Relaxed crystal structures

Ti6N (P-31m), relaxed in r2SCAN:
{"group": "P-31m", "cell": {"a": 5.114, "c": 4.752}, "sites": [["Ti", "6k", 0.3269, 0, 0.2587], ["N", "1a", 0, 0, 0]]}
